Relaxed structures from a DFT study of interstitial H near the interface of amorphous Al2O3 on amorphous In3GaZn2O8

They can include metastable forms and reference structures, such as a clean host or a free molecule. Learned potentials proposed many of the starting structures, and made any amorphous part.

A periodic cell (Al52Ga10HIn30O158Zn20, charge +1), relaxed in r2SCAN:
271
Lattice="11 0 0 0 11 0 0 0 26.1985" pbc="T T T"
O 7.543 9.496 0.237
O 0.339 10.084 0.205
In 8.226 3.53 0.424
O 5.532 7.179 0.606
In 2.559 3.742 0.657
Zn 3.601 0.335 0.757
Zn 6.935 0.256 0.798
O 9.229 5.185 1.018
Ga 5.728 5.292 1.047
O 5.98 3.2 1.144
In 3.455 7.46 1.096
In 9.394 9.114 1.078
O 1.306 7.745 1.151
O 3.855 5.221 1.421
In 0.091 6.035 1.427
Zn 0.042 2.41 1.64
O 9.174 2.23 1.711
O 3.271 9.676 1.731
O 3.295 2.023 1.912
Zn 1.334 9.719 1.961
O 1.042 3.962 2.277
O 5.855 0.11 2.419
O 9.45 7.494 2.405
O 0.861 0.78 2.575
O 8.86 10.51 2.584
Zn 8.464 5.726 2.729
In 5.337 2.119 2.784
O 6.528 5.64 2.751
O 3.924 7.259 3.162
Zn 4.111 5.175 3.424
Ga 10.329 0.08 3.527
Ga 2.345 1.527 3.474
Zn 8.869 2.709 3.541
O 0.565 6.498 3.615
O 0.25 9.428 3.647
In 4.277 9.444 3.564
O 7.156 1.955 3.944
O 9.436 4.488 4.02
Ga 10.195 7.729 4.118
In 7.263 10.688 4.141
O 4.704 3.51 4.205
O 6.143 8.916 4.22
O 3.548 0.352 4.282
In 0.641 4.42 4.319
Zn 2.305 7.106 4.288
O 10.034 1.487 4.626
In 6.409 6.874 4.57
O 2.648 5.272 4.834
O 1.764 2.557 4.891
O 8.538 7.109 5.003
O 2.933 8.702 5.226
Zn 1.171 9.478 5.397
In 6.308 2.864 5.629
O 8.839 10.142 5.576
O 6.853 4.975 5.684
O 10.837 8.076 5.912
Zn 4.325 0.475 6.045
O 6.359 0.476 5.999
In 8.954 4.967 6.071
In 3.129 3.856 6.194
O 0.098 4.823 6.314
O 5.145 6.891 6.258
In 9.135 1.016 6.489
Zn 1.153 1.567 6.518
O 4.515 2.347 6.619
O 8.113 2.928 6.772
In 8.867 8.378 6.822
O 1.155 10.633 6.894
Zn 0.378 6.54 7.077
In 3.861 8.211 7.102
Zn 5.851 5.442 7.314
O 10.592 1.969 7.518
O 4.316 10.257 7.61
O 2.109 2.801 7.739
O 9.343 6.408 7.679
O 1.756 7.737 7.885
O 7.158 8.715 7.956
In 6.435 10.735 8.009
O 4.153 4.681 8.065
Ga 0.89 9.44 8.239
O 8.353 0.52 8.421
In 3.984 2.5 8.697
In 7.775 2.729 8.87
O 6.799 4.812 8.937
O 10.14 9.143 8.859
O 5.938 1.663 8.962
In 0.356 2.969 9.111
O 4.374 7.947 9.19
Zn 8.634 5.541 9.266
O 9.424 3.802 9.744
Zn 2.239 7.49 9.832
In 6.538 8.03 9.814
In 3.933 10.05 9.813
O 1.8 9.604 9.852
O 3.25 1.021 9.977
In 4.752 5.209 10.029
In 9.245 0.013 10.223
O 6.069 10.056 10.252
O 10.842 1.274 10.402
O 1.79 3.713 10.396
Ga 10.099 7.992 10.362
O 8.458 7.114 10.47
O 0.487 6.868 10.624
Zn 1.502 0.405 10.659
O 4.589 3.249 10.717
O 7.947 1.638 10.923
Zn 5.949 1.769 10.971
O 3.172 6.31 11.063
O 5.966 6.466 11.184
Ga 2.961 2.747 11.565
O 9.712 9.384 11.604
In 1.397 5.306 11.839
In 9.214 2.928 11.914
O 3.757 9.443 11.945
Zn 7.775 6.352 12.207
O 2.121 1.257 12.32
In 4.491 7.429 12.344
Zn 5.656 10.245 12.346
O 10.798 4.037 12.467
O 5.329 1.073 12.63
O 7.869 4.48 12.647
O 2.857 4.085 12.825
O 6.329 8.508 12.78
O 10.048 1.391 13.323
Ga 9.92 8.817 13.358
Ga 0.865 1.418 13.616
In 2.522 9.509 13.63
O 0.662 8.376 13.71
O 8.707 7.29 13.792
O 0.948 5.679 14.038
O 3.394 7.569 14.023
O 5.497 3.57 14.214
Al 7.203 4.04 14.208
Al 0.045 4.206 14.184
Ga 5.904 1.669 14.262
O 7.674 2.33 14.436
Zn 3.743 4.289 14.424
O 1.34 10.932 14.585
O 1.03 2.865 14.734
In 7.129 8.721 14.654
O 9.341 9.857 14.794
O 6.394 10.673 14.772
Al 0.823 7.118 14.958
In 9.17 1.082 15.217
O 9.609 4.457 15.18
O 7.202 5.506 15.297
Al 8.935 6.122 15.413
O 3.117 9.416 15.731
O 4.051 5.776 15.856
O 10.266 7.294 15.855
Al 3.664 7.661 15.856
O 5.657 7.688 15.938
O 5.264 1.558 16.074
O 3.026 3.55 16.298
O 1.958 6.939 16.255
Al 9.786 8.97 16.332
Al 1.861 10.538 16.281
Al 5.75 5.859 16.364
Al 6.218 0.125 16.477
Al 1.27 2.655 16.521
O 8.085 8.499 16.641
O 10.435 2.101 16.663
Al 2.405 5.237 16.691
O 7.936 0.445 16.852
O 2.1 1.158 16.885
O 0.294 9.762 16.931
Al 4.546 2.893 16.992
O 0.689 4.374 16.985
Al 9.836 3.74 17.111
O 5.704 4.225 17.256
O 8.96 5.423 17.357
O 5.53 9.834 17.437
Al 6.546 8.265 17.509
O 8.105 3.071 17.654
H 9.544 6.024 17.857
O 3.88 7.764 17.87
O 6.641 6.415 17.956
Al 7.252 4.566 18.078
O 2.592 10.279 18.226
Al 7.961 1.424 18.319
Al 4.084 9.423 18.343
O 4.159 2.122 18.504
O 2.531 5.352 18.452
Al 2.529 1.18 18.727
Al 0.832 9.677 18.675
O 1.424 2.648 18.757
Al 2.698 7.012 18.948
Al 1.056 4.446 19.027
O 6.473 0.763 19.073
O 10.19 3.609 19.072
O 1.315 8.054 19.169
O 10.948 5.853 19.316
O 6.819 8.564 19.259
O 10.134 9.168 19.269
O 9.313 1.022 19.379
O 0.772 0.288 19.52
Al 10.871 1.961 19.48
Al 7.199 6.849 19.723
O 7.538 4.789 19.828
Al 10.643 7.519 19.921
Al 5.066 1.627 19.966
Al 9.426 5.056 20.013
O 8.909 6.855 20.059
O 4.52 9.415 20.129
Al 9.46 10.463 20.236
Al 6.362 10.046 20.266
O 3.316 0.94 20.419
O 3.407 6.846 20.555
O 1.743 4.429 20.897
O 5.903 6.422 20.865
O 5.913 2.902 20.974
O 7.949 10.293 21.034
O 0.418 1.987 21.23
O 5.568 0.428 21.329
Al 4.81 7.821 21.299
Al 0.937 0.27 21.434
Al 6.081 4.683 21.354
O 2.041 9.874 21.519
Al 3.763 10.53 21.467
O 9.859 4.649 21.649
Al 2.906 5.563 21.645
O 0.15 7.448 21.616
O 10.39 10.481 21.713
O 6.164 8.835 21.942
Al 1.331 3.168 22.078
O 4.317 4.617 22.194
Al 6.501 1.722 22.308
Al 1.685 8.216 22.387
Al 0.117 5.798 22.558
O 3.608 8.348 22.578
Al 7.54 9.637 22.628
O 8.157 2.346 22.7
O 7.162 4.905 22.828
O 1.885 6.37 22.838
O 2.728 2.468 22.983
Al 8.806 4.156 23.001
O 3.967 10.974 23.265
O 0.992 0.476 23.401
O 0.634 4.101 23.362
O 8.956 8.951 23.445
Al 10.43 10.058 23.409
O 6.983 0.126 23.533
Al 4.106 3.442 23.513
O 5.559 2.437 23.675
O 9.764 5.929 23.746
O 0.716 8.86 23.848
Al 2.626 0.907 23.855
O 4.962 6.462 24.049
Al 6.512 5.797 24.24
Al 4.097 7.928 24.208
Al 8.554 1.572 24.27
Al 5.381 10.822 24.337
Al 9.198 7.428 24.401
O 9.82 0.362 24.565
O 9.335 3.39 24.616
O 7.508 7.155 24.834
O 5.337 9.122 24.814
Al 0.065 3.859 24.992
O 3.974 3.404 25.296
O 2.771 8.059 25.341
Al 0.52 0.619 25.365
O 2.338 0.621 25.53
O 7.438 1.81 25.641
Al 5.658 2.603 25.581
O 6.559 4.635 25.576
Al 0.979 8.432 25.616
O 5.167 0.782 25.819
O 10.224 7.796 25.781
Al 6.503 8.243 25.828
O 0.457 2.341 25.876
O 1.004 4.971 25.986

A periodic cell (Al52Ga10HIn30O158Zn20, charge +1), relaxed in r2SCAN:
271
Lattice="11 0 0 0 11 0 0 0 26.1985" pbc="T T T"
O 7.542 9.458 0.231
O 0.347 10.051 0.205
In 8.218 3.509 0.421
In 2.565 3.711 0.635
O 5.513 7.139 0.577
Zn 6.942 0.23 0.774
Zn 3.626 0.305 0.759
O 9.223 5.164 1.011
Ga 5.724 5.258 1.03
O 5.993 3.175 1.123
In 3.451 7.429 1.115
In 9.393 9.084 1.085
O 1.305 7.716 1.171
O 3.853 5.188 1.416
In 0.093 6.002 1.436
Zn 0.052 2.392 1.632
O 9.183 2.213 1.699
O 3.274 9.65 1.737
O 3.297 2.002 1.897
Zn 1.337 9.698 1.968
O 1.042 3.95 2.275
O 5.861 0.094 2.395
O 9.448 7.466 2.41
O 0.868 0.763 2.573
O 8.862 10.49 2.579
O 6.525 5.622 2.734
Zn 8.461 5.702 2.728
In 5.344 2.099 2.767
O 3.933 7.231 3.175
Zn 4.11 5.148 3.421
Ga 10.331 0.063 3.523
Ga 2.352 1.518 3.471
Zn 8.876 2.691 3.533
O 0.565 6.48 3.627
O 0.247 9.41 3.649
In 4.272 9.43 3.573
O 7.16 1.939 3.932
O 9.432 4.471 4.025
Ga 10.192 7.708 4.123
In 7.265 10.679 4.14
O 4.71 3.484 4.185
O 6.143 8.908 4.214
O 3.564 0.35 4.277
In 0.64 4.402 4.326
Zn 2.306 7.086 4.299
O 10.03 1.468 4.621
In 6.401 6.86 4.561
O 2.652 5.251 4.835
O 1.768 2.544 4.889
O 8.529 7.097 5.003
O 2.918 8.698 5.221
Zn 1.154 9.466 5.411
In 6.309 2.862 5.612
O 8.832 10.137 5.584
O 6.845 4.972 5.684
O 10.822 8.067 5.916
Zn 4.337 0.483 6.043
O 6.367 0.476 6.001
In 8.95 4.955 6.081
In 3.122 3.853 6.214
O 5.129 6.883 6.247
O 0.098 4.83 6.317
In 9.138 1.012 6.497
Zn 1.152 1.557 6.518
O 4.526 2.355 6.621
O 8.096 2.927 6.775
In 8.853 8.367 6.82
O 1.102 10.63 6.901
Zn 0.366 6.542 7.093
In 3.856 8.211 7.096
Zn 5.842 5.444 7.316
O 10.582 2.041 7.466
O 4.323 10.257 7.6
O 2.121 2.775 7.745
O 9.328 6.403 7.686
O 1.743 7.745 7.883
O 7.148 8.712 7.952
In 6.447 10.74 8.016
O 4.154 4.678 8.086
Ga 0.861 9.44 8.257
O 8.365 0.529 8.437
In 4.005 2.503 8.704
In 7.766 2.739 8.871
O 10.126 9.154 8.91
O 5.944 1.657 8.989
O 6.79 4.852 8.956
In 0.355 2.977 9.094
O 4.375 7.941 9.173
Zn 8.632 5.576 9.303
O 9.417 3.821 9.733
Zn 2.237 7.507 9.83
In 6.539 8.007 9.804
O 1.809 9.61 9.845
In 3.936 10.04 9.797
O 3.285 1.015 9.976
In 4.769 5.227 10.054
In 9.246 0.042 10.264
O 10.876 1.264 10.338
O 6.071 10.031 10.253
O 1.787 3.73 10.38
Ga 10.091 8.038 10.443
O 8.457 7.136 10.526
Zn 1.531 0.419 10.637
O 0.487 6.91 10.637
O 4.602 3.256 10.732
O 7.945 1.68 10.924
Zn 5.95 1.79 11.027
O 3.175 6.331 11.059
O 5.951 6.512 11.23
Ga 2.959 2.783 11.555
O 9.691 9.434 11.676
In 1.396 5.336 11.816
In 9.17 3.033 11.889
O 3.729 9.452 11.948
O 2.144 1.28 12.303
Zn 7.773 6.461 12.323
Zn 5.651 10.223 12.28
O 10.765 4.124 12.433
In 4.452 7.442 12.39
O 7.812 4.541 12.638
O 5.418 1.021 12.695
O 2.857 4.12 12.803
O 6.275 8.531 12.88
O 10.05 1.479 13.229
Ga 9.865 8.917 13.477
Ga 0.86 1.481 13.56
In 2.487 9.57 13.638
O 0.609 8.45 13.759
O 8.694 7.416 13.906
O 0.974 5.715 13.994
O 3.305 7.609 14.045
O 5.451 3.513 14.201
Al 7.122 4.067 14.182
Al 0.019 4.276 14.151
Ga 5.918 1.592 14.373
Zn 3.72 4.261 14.424
O 7.653 2.379 14.459
O 1.296 0.007 14.572
O 1.016 2.925 14.683
In 7.085 8.812 14.737
O 9.296 10.042 14.843
Al 0.864 7.149 14.908
In 9.212 1.248 15.141
O 6.502 10.786 15.081
O 9.598 4.463 15.159
O 7.123 5.544 15.247
Al 8.851 6.044 15.64
O 3.013 9.444 15.753
O 4.014 5.806 15.853
O 10.327 7.116 15.945
Al 3.617 7.699 15.885
O 5.591 7.74 15.956
O 5.247 1.588 16.15
O 3.011 3.57 16.274
O 1.912 6.951 16.278
Al 1.77 10.598 16.28
Al 5.71 5.886 16.367
Al 1.257 2.689 16.463
O 10.451 2.151 16.626
Al 9.381 9.726 16.641
Al 2.399 5.252 16.694
O 8.05 8.533 16.695
Al 6.236 0.258 16.829
H 10.647 6.903 16.837
O 2.079 1.202 16.891
O 8.318 0.221 17.013
Al 4.534 2.944 17.003
O 0.699 4.389 16.992
O 0.168 9.941 16.984
Al 9.824 3.809 17.101
O 5.719 4.239 17.215
O 8.852 5.36 17.365
O 8.138 3.008 17.538
Al 6.486 8.259 17.54
O 5.489 9.836 17.558
O 6.572 6.438 17.927
O 3.808 7.777 17.889
Al 7.317 4.543 17.971
Al 8.122 1.462 18.306
O 2.544 10.312 18.255
Al 4.017 9.418 18.401
O 4.091 2.221 18.521
O 2.538 5.344 18.454
O 6.447 1.024 18.617
Al 2.529 1.221 18.726
Al 0.785 9.72 18.689
O 1.402 2.638 18.834
Al 1.063 4.433 19.039
Al 2.635 7.005 18.966
O 10.175 3.6 19.056
O 1.26 8.082 19.142
O 10.068 9.196 19.249
O 6.787 8.489 19.294
O 0.013 5.852 19.372
O 9.278 1.067 19.544
O 0.707 0.283 19.595
Al 10.864 1.982 19.564
Al 7.181 6.754 19.676
Al 5.125 1.622 19.847
O 7.507 4.774 19.761
Al 9.426 5.083 19.904
Al 10.596 7.516 19.904
O 8.888 6.846 20.049
O 4.474 9.308 20.196
Al 9.44 10.452 20.293
O 3.379 0.89 20.367
Al 6.318 9.759 20.449
O 3.347 6.814 20.575
O 5.875 6.373 20.85
O 5.939 2.853 20.938
O 1.746 4.377 20.904
O 5.711 0.381 21.113
O 7.941 10.137 21.055
O 0.385 1.966 21.307
Al 6.091 4.634 21.303
Al 4.753 7.712 21.362
Al 3.703 10.483 21.419
Al 0.881 0.245 21.486
O 1.999 9.858 21.525
O 9.832 4.657 21.584
O 0.112 7.469 21.61
Al 2.881 5.511 21.652
O 10.346 10.452 21.778
O 6.137 8.748 22.013
Al 1.333 3.146 22.098
O 4.311 4.571 22.173
Al 6.535 1.664 22.254
Al 1.65 8.181 22.394
Al 0.074 5.783 22.501
O 3.557 8.316 22.607
O 8.18 2.307 22.682
Al 7.549 9.563 22.684
O 7.157 4.863 22.796
O 1.837 6.334 22.818
O 2.724 2.429 22.985
Al 8.818 4.144 22.957
O 4.008 10.971 23.178
O 0.603 4.083 23.349
O 1.002 0.434 23.426
O 6.953 0.074 23.481
Al 4.123 3.389 23.48
O 8.953 8.905 23.512
Al 10.414 10.011 23.463
O 5.57 2.377 23.63
O 9.739 5.887 23.722
Al 2.649 0.861 23.837
O 0.711 8.822 23.872
O 4.971 6.457 23.977
Al 6.505 5.761 24.203
Al 4.084 7.901 24.222
Al 8.609 1.6 24.27
Al 5.38 10.8 24.312
Al 9.195 7.366 24.433
O 9.827 0.346 24.587
O 9.341 3.369 24.605
O 7.494 7.112 24.834
O 5.323 9.103 24.814
Al 0.071 3.839 24.984
O 3.991 3.375 25.267
Al 0.55 0.589 25.364
O 2.767 8.009 25.361
O 2.374 0.565 25.514
Al 5.674 2.58 25.547
O 6.544 4.598 25.541
O 7.449 1.786 25.615
Al 0.981 8.39 25.634
O 5.174 0.759 25.794
O 10.228 7.742 25.802
Al 6.494 8.212 25.821
O 0.493 2.317 25.866
O 1.007 4.949 25.982

A periodic cell (Al52Ga10HIn30O158Zn20, charge +1), relaxed in r2SCAN:
271
Lattice="11 0 0 0 11 0 0 0 26.1985" pbc="T T T"
O 0.339 10.062 0.217
O 7.543 9.476 0.251
In 8.232 3.525 0.422
In 2.553 3.743 0.65
O 5.536 7.155 0.621
Zn 6.953 0.242 0.831
Zn 3.615 0.335 0.795
O 9.226 5.192 1.007
Ga 5.725 5.268 1.056
In 3.467 7.451 1.116
In 9.395 9.108 1.094
O 5.977 3.193 1.161
O 1.318 7.728 1.175
O 3.849 5.215 1.423
In 0.092 6.026 1.437
Zn 0.043 2.438 1.636
O 9.178 2.244 1.725
O 3.272 9.666 1.747
O 3.289 2.041 1.917
Zn 1.338 9.715 1.968
O 1.032 3.995 2.278
O 5.839 0.12 2.431
O 9.432 7.498 2.426
O 0.854 0.798 2.554
O 8.84 10.533 2.568
Zn 8.453 5.738 2.713
In 5.327 2.128 2.804
O 6.523 5.631 2.758
O 3.937 7.253 3.18
Zn 4.107 5.183 3.422
Ga 10.318 0.108 3.494
Ga 2.327 1.545 3.469
Zn 8.857 2.739 3.547
O 0.553 6.521 3.637
O 0.228 9.45 3.631
In 4.274 9.453 3.583
O 7.154 1.973 3.951
O 9.43 4.517 4.015
Ga 10.175 7.746 4.138
In 7.249 10.702 4.148
O 4.694 3.526 4.215
O 6.149 8.92 4.198
O 3.519 0.363 4.273
In 0.632 4.441 4.328
Zn 2.301 7.125 4.293
O 10.043 1.508 4.609
In 6.397 6.885 4.568
O 2.64 5.296 4.829
O 1.755 2.583 4.88
O 8.521 7.134 5.029
O 2.944 8.709 5.231
Zn 1.179 9.492 5.36
In 6.301 2.869 5.644
O 8.811 10.161 5.58
O 6.827 4.991 5.685
O 10.826 8.121 5.917
Zn 4.271 0.505 6.042
O 6.303 0.489 5.971
In 8.936 5.013 6.056
In 3.141 3.889 6.176
O 0.082 4.837 6.324
O 5.185 6.966 6.302
In 9.15 1.046 6.463
Zn 1.168 1.586 6.506
O 4.49 2.372 6.616
O 8.145 2.959 6.737
O 1.229 10.654 6.846
In 8.834 8.42 6.86
Zn 0.369 6.574 7.056
In 3.874 8.255 7.141
Zn 5.856 5.485 7.324
O 10.628 1.861 7.581
O 4.265 10.304 7.608
O 2.096 2.862 7.712
O 9.35 6.45 7.659
O 1.772 7.765 7.872
In 6.393 10.775 7.99
O 4.162 4.732 8.075
O 7.166 8.776 8.079
Ga 0.916 9.481 8.192
O 8.321 0.559 8.354
In 3.962 2.572 8.701
In 7.774 2.771 8.837
O 10.159 9.184 8.797
O 5.927 1.745 8.87
O 6.827 4.817 8.919
In 0.379 3.024 9.079
Zn 8.628 5.598 9.234
O 4.35 8.063 9.289
O 9.448 3.848 9.68
Zn 2.265 7.499 9.802
O 1.761 9.679 9.833
In 3.885 10.142 9.825
O 3.205 1.113 10.007
In 4.848 5.186 10.046
In 6.548 8.242 10.022
In 9.287 0.046 10.091
O 5.986 10.31 10.201
Ga 10.147 8.04 10.321
O 10.802 1.383 10.446
O 1.859 3.697 10.374
O 8.491 7.196 10.408
O 0.52 6.896 10.616
Zn 1.446 0.454 10.677
O 4.641 3.241 10.716
Zn 5.96 1.607 10.873
O 7.95 1.62 10.851
O 3.187 6.284 11.027
O 6.005 6.471 11.19
O 9.842 9.505 11.507
Ga 3.025 2.71 11.574
In 9.286 2.857 11.797
In 1.431 5.261 11.79
O 3.649 9.542 11.984
Zn 7.883 6.27 12.068
In 4.429 7.496 12.223
O 2.101 1.255 12.345
O 10.89 3.906 12.39
O 6.208 8.675 12.453
O 7.995 4.447 12.562
Zn 5.419 10.415 12.647
O 5.229 1.288 12.653
O 2.9 4.065 12.848
O 10.015 1.336 13.344
Ga 9.879 8.931 13.262
O 8.633 7.54 13.425
Ga 0.836 1.413 13.62
In 2.435 9.489 13.65
O 0.581 8.403 13.768
O 0.866 5.656 13.945
O 3.45 7.574 14.001
Al 10.987 4.169 14.102
Ga 5.845 2.056 14.174
O 5.681 3.907 14.222
Al 7.53 4.16 14.235
In 7.056 8.555 14.342
O 7.661 2.367 14.45
Zn 3.858 4.511 14.355
O 6.269 10.447 14.616
O 1.295 10.937 14.626
O 0.967 2.864 14.737
O 9.255 9.805 14.832
Al 0.714 7.052 14.9
O 9.476 4.4 14.983
In 9.113 1.072 15.222
O 7.331 5.642 15.324
O 3.085 9.395 15.725
O 10.144 7.218 15.806
Al 3.583 7.644 15.846
O 5.211 1.572 15.905
Al 9.016 5.836 15.905
O 4.115 5.851 15.899
O 5.884 7.734 15.914
Al 6.101 0.059 16.246
O 1.895 6.862 16.168
O 3.044 3.571 16.262
Al 9.879 8.947 16.262
Al 1.864 10.543 16.302
Al 5.844 5.87 16.363
Al 1.235 2.642 16.491
O 10.405 2.03 16.695
Al 2.378 5.197 16.699
O 7.779 0.398 16.761
O 2.106 1.171 16.887
Al 4.559 2.888 16.947
O 0.328 9.712 16.947
O 0.659 4.305 17.042
O 5.763 4.197 17.201
O 8.394 8.647 17.247
Al 9.786 3.531 17.422
O 5.512 9.842 17.392
O 8.903 5.117 17.509
Al 6.561 8.298 17.537
O 8.043 2.853 17.838
O 3.853 7.77 17.828
O 6.654 6.44 17.949
Al 7.279 4.429 18.112
H 8.742 8.689 18.173
O 2.597 10.278 18.222
Al 7.894 1.196 18.343
O 2.549 5.326 18.446
Al 4.096 9.42 18.358
O 4.233 2.07 18.459
Al 2.576 1.172 18.722
Al 0.842 9.64 18.704
O 1.433 2.58 18.829
Al 2.721 6.981 18.956
Al 1.115 4.38 19.1
O 6.458 0.592 19.18
O 10.196 3.491 19.203
O 1.323 8.011 19.16
O 6.778 8.538 19.303
O 10.129 9.103 19.304
O 9.317 0.881 19.361
O 0.035 5.762 19.447
O 0.763 0.206 19.593
Al 10.886 1.852 19.561
Al 7.19 6.789 19.715
O 7.493 4.77 19.859
Al 10.667 7.44 19.932
Al 5.084 1.57 19.982
Al 9.431 5.048 19.964
O 8.915 6.829 20.008
O 4.505 9.383 20.15
Al 6.354 10.01 20.337
Al 9.476 10.386 20.309
O 3.355 0.911 20.398
O 3.422 6.802 20.555
O 1.827 4.33 20.907
O 5.909 6.401 20.89
O 5.92 2.854 20.978
O 7.959 10.225 21.093
O 0.422 1.919 21.297
Al 6.104 4.649 21.349
Al 4.81 7.787 21.323
O 5.551 0.392 21.403
Al 0.934 0.209 21.515
Al 3.774 10.515 21.497
O 9.819 4.661 21.644
O 0.135 7.447 21.639
O 2.061 9.845 21.558
Al 2.927 5.519 21.655
O 10.394 10.419 21.782
O 6.144 8.816 21.984
Al 1.356 3.116 22.105
O 4.341 4.583 22.209
Al 6.498 1.692 22.33
Al 1.683 8.176 22.417
Al 0.092 5.773 22.552
O 3.6 8.285 22.599
O 8.161 2.298 22.705
Al 7.533 9.59 22.688
O 7.163 4.865 22.839
O 1.869 6.319 22.817
O 2.745 2.425 23.014
Al 8.8 4.104 22.99
O 0.618 4.065 23.347
O 3.959 10.928 23.309
O 1.005 0.433 23.456
Al 4.121 3.414 23.528
O 8.948 8.903 23.503
Al 10.417 10.001 23.477
O 6.998 0.094 23.58
O 5.569 2.407 23.697
O 9.79 5.892 23.787
Al 2.638 0.877 23.909
O 0.718 8.812 23.88
O 4.966 6.429 24.069
Al 6.515 5.762 24.248
Al 4.107 7.898 24.23
Al 8.541 1.53 24.288
Al 9.206 7.377 24.45
Al 5.386 10.796 24.369
O 9.816 0.332 24.597
O 9.323 3.362 24.615
O 5.348 9.091 24.829
O 7.51 7.113 24.861
Al 0.049 3.86 24.983
O 3.981 3.389 25.307
Al 0.519 0.611 25.392
O 2.779 8.033 25.36
O 2.336 0.623 25.584
Al 5.663 2.586 25.604
O 6.559 4.601 25.582
Al 0.989 8.402 25.645
O 7.441 1.789 25.668
O 5.167 0.766 25.84
O 10.232 7.768 25.82
Al 6.512 8.214 25.848
O 0.446 2.341 25.875
O 1 4.966 25.976
